Relaxed crystal structures

Ta3NbC4 (P-6m2), relaxed in r2SCAN:
{"group": "P-6m2", "cell": {"a": 3.126, "c": 10.509}, "sites": [["Nb", "1e", "2/3", "1/3", 0], ["Ta", "2g", 0, 0, 0.2504], ["Ta", "1d", "1/3", "2/3", 0.5], ["C", "2h", "1/3", "2/3", 0.1304], ["C", "2i", "2/3", "1/3", 0.3708]]}
